Relaxed surfaces of Sr2BiO4 (Pbam)

Miller indices refer to the conventional cell with roughly a = 6.2 Å, b = 10.4 Å, c = 3.6 Å. A slab's termination, or an adsorbate's site, needn't be the most stable one. Unless it was free, the lattice is the bulk crystal's, which may come from another functional.

A (130) slab (8 Bi, 32 O and 16 Sr atoms), relaxed in r2SCAN:
56
Lattice="3.5768 0 0 0 21.1575 0 0 0 27.1064" pbc="T T F"
O 1.788 17.793 8.128
O 0 15.128 8.285
O 1.788 21.115 8.396
Sr 0 19.4 8.581
Sr 0 1.47 8.946
Bi 1.788 5.456 9.062
O 0 3.966 9.196
O 1.788 11.076 9.226
Bi 1.788 16.099 9.167
Sr 0 9.43 9.299
O 0 7.054 9.437
Sr 0 12.897 9.414
O 1.788 14.423 10.434
O 0 16.923 10.371
O 1.788 1.988 10.866
O 0 20.586 11.057
O 1.788 5.315 11.184
Sr 0 3.599 11.657
O 0 9.404 11.783
Sr 0 6.933 11.901
Bi 1.788 10.991 12.022
Bi 1.788 0.336 12.076
Sr 0 14.952 12.205
O 0 12.503 12.273
Sr 0 18.275 12.469
O 1.788 16.6 12.962
O 0 1.254 13.172
O 1.788 19.877 13.37
O 1.788 7.437 13.736
O 0 4.903 13.934
O 1.788 10.715 14.144
Sr 0 9.039 14.638
O 0 14.811 14.833
Sr 0 12.363 14.901
Bi 1.788 5.821 15.03
Bi 1.788 16.324 15.084
Sr 0 20.382 15.206
O 0 17.911 15.324
Sr 0 2.558 15.449
O 1.788 0.842 15.922
O 0 6.729 16.049
O 1.788 4.17 16.241
O 0 10.392 16.736
O 1.788 12.892 16.672
Sr 0 14.418 17.693
O 0 20.261 17.669
Sr 0 17.885 17.808
O 0 2.191 17.911
Bi 1.788 11.216 17.939
O 1.788 16.238 17.88
Bi 1.788 0.701 18.044
Sr 0 4.687 18.161
Sr 0 7.914 18.526
O 1.788 6.199 18.711
O 0 12.186 18.822
O 1.788 9.522 18.978

A (011) slab (8 Bi, 32 O and 16 Sr atoms), relaxed in r2SCAN with the first 20 atoms held:
56
Lattice="6.1631 0 0 0 10.8896 0 0 0 28.5595" pbc="T T F"
O 1.706 2.971 11.907
Sr 5.722 4.273 12.36
O 5.305 9.872 12.414
O 2.223 0 12.768
Sr 2.64 5.6 12.821
O 4.787 6.902 13.274
Bi 3.082 1.92 13.435
O 1.376 7.828 13.596
Sr 3.523 9.13 14.049
O 3.94 3.84 14.103
O 0.858 4.858 14.457
Sr 0.442 10.457 14.511
O 4.457 0.87 14.963
Bi 0 6.778 15.124
O 1.706 1.796 15.285
Sr 5.722 3.098 15.738
O 5.305 8.698 15.792
O 2.223 9.715 16.146
Sr 2.64 4.425 16.2
O 4.787 5.727 16.652
O 0.859 6.997 7.889
Sr 0.353 1.908 8.075
Bi 0.11 8.935 8.395
O 4.663 3.167 8.722
O 1.629 3.993 8.906
Sr 5.793 5.341 9.037
O 5.543 0.081 9.191
Sr 2.6 6.684 9.403
O 2.226 1.264 9.554
O 4.759 8.007 9.608
Bi 3.087 3.085 10.056
O 1.465 8.91 10.102
Sr 3.579 10.311 10.456
O 3.861 4.933 10.779
O 0.867 6.005 11.12
Sr 0.423 0.76 11.231
O 4.404 2.067 11.661
Bi 0.014 7.943 11.749
Bi 3.095 0.755 16.81
O 1.323 6.631 16.898
Sr 3.504 7.938 17.329
O 3.948 2.693 17.439
O 0.78 3.765 17.78
Sr 0.497 9.277 18.103
Bi 0.005 5.613 18.504
O 4.546 10.678 18.458
O 1.678 0.691 18.951
O 5.308 7.434 19.005
Sr 5.681 2.014 19.157
O 2.461 8.617 19.368
Sr 2.712 3.357 19.522
O 4.711 4.705 19.654
O 1.582 5.531 19.838
Bi 3.192 10.653 20.165
Sr 3.435 6.79 20.485
O 3.941 1.701 20.671

A (111) slab (8 Bi, 32 O and 16 Sr atoms), relaxed in r2SCAN with the first 24 atoms held:
56
Lattice="7.1258 0 0 1.7954 10.7406 0 0 0 26.2835" pbc="T T F"
Sr 7.614 6.787 10.91
O 6.52 9.229 10.982
Sr 3.917 1.289 11.334
O 5.175 6.442 11.488
Bi 7.098 3.143 11.661
Bi 4.433 8.513 11.661
O 3.69 10.584 11.833
Sr 3.153 4.996 11.987
O 2.345 7.797 12.339
Sr 8.378 10.239 12.411
O 5.01 3.366 12.622
O 7.84 4.965 12.659
O 4.56 0.429 13.625
O 7.39 2.029 13.662
Sr 5.818 5.896 13.872
O 4.725 8.338 13.944
Sr 2.122 0.398 14.297
O 3.38 5.551 14.45
Bi 5.303 2.252 14.623
Bi 2.637 7.622 14.623
O 1.895 9.693 14.796
Sr 1.358 4.105 14.949
O 7.675 6.906 15.302
Sr 6.582 9.348 15.373
O 0.873 2.229 7.914
O 3.893 3.806 8.21
Sr 2.11 7.748 8.187
Sr 5.618 2.149 8.383
O 8.317 9.926 8.502
Bi 1.848 3.959 8.63
O 6.988 7.207 8.631
Bi 6.274 9.393 8.685
O 3.812 0.675 9.082
Sr 4.971 5.822 9.087
Sr 1.334 0.409 9.346
O 3.998 8.58 9.591
O 2.531 5.952 9.793
O 6.536 4.219 10.01
O 6.419 1.395 10.802
O 1.961 2.957 10.785
O 3.313 2.437 15.498
O 5.981 3.999 15.482
O 5.865 1.176 16.273
O 4.539 10.183 16.49
O 3.073 7.555 16.692
Sr 3.941 4.986 16.938
O 1.463 4.719 17.201
Sr 2.1 10.313 17.197
Bi 7.922 6.742 17.599
Bi 3.426 1.435 17.654
O 7.208 8.928 17.653
O 5.879 6.209 17.782
Sr 6.783 3.246 17.9
O 1.381 1.589 18.074
Sr 4.96 8.388 18.096
O 4.401 3.165 18.369

A (101) slab (8 Bi, 32 O and 16 Sr atoms), relaxed in r2SCAN with the first 22 atoms held:
56
Lattice="7.1258 0 0 0 10.2854 0 0 0 27.9397" pbc="T T F"
Bi 7.098 5.143 11.65
Sr 3.917 3.274 11.871
O 0.715 7.175 12.081
O 4.725 0.49 12.34
O 5.01 5.633 12.506
O 1.895 2.033 12.766
Sr 5.818 8.417 12.975
Bi 2.637 0 13.196
Sr 6.582 1.869 13.418
O 3.38 8.253 13.627
O 0.265 4.652 13.887
O 0.55 9.795 14.053
O 4.56 3.11 14.312
Sr 1.358 7.012 14.522
Bi 5.303 5.143 14.743
Sr 2.122 3.274 14.965
O 6.045 7.175 15.174
O 2.93 0.49 15.434
O 3.215 5.633 15.599
O 0.1 2.033 15.859
Sr 4.023 8.417 16.068
Bi 0.842 0 16.29
O 0.873 3.195 8.335
O 3.86 4.763 8.335
Bi 1.782 5.081 8.54
Sr 4.74 6.897 8.563
Sr 5.624 3.203 8.805
O 2.489 7.303 9.144
O 6.515 0.451 9.636
O 6.592 5.689 9.697
O 3.803 2.025 9.904
Sr 0.505 8.471 9.946
Bi 4.511 10.284 10.074
Sr 1.332 1.837 10.207
O 5.22 8.163 10.636
O 1.939 4.696 10.882
O 6.409 3.22 11.327
O 2.139 9.718 11.279
Sr 3.136 7.024 11.443
Sr 4.804 1.882 16.497
O 1.531 8.363 16.613
O 5.801 4.576 16.661
O 6.001 9.839 17.058
O 2.72 3.021 17.304
Sr 6.608 6.98 17.732
Bi 3.429 5.141 17.866
Sr 0.31 3.328 17.994
O 4.137 7.168 18.035
O 1.348 0.546 18.242
O 1.425 5.594 18.304
O 5.451 2.16 18.796
Sr 2.316 8.346 19.135
Sr 3.2 1.754 19.377
Bi 6.158 10.224 19.4
O 7.067 8.338 19.605
O 4.08 9.905 19.604
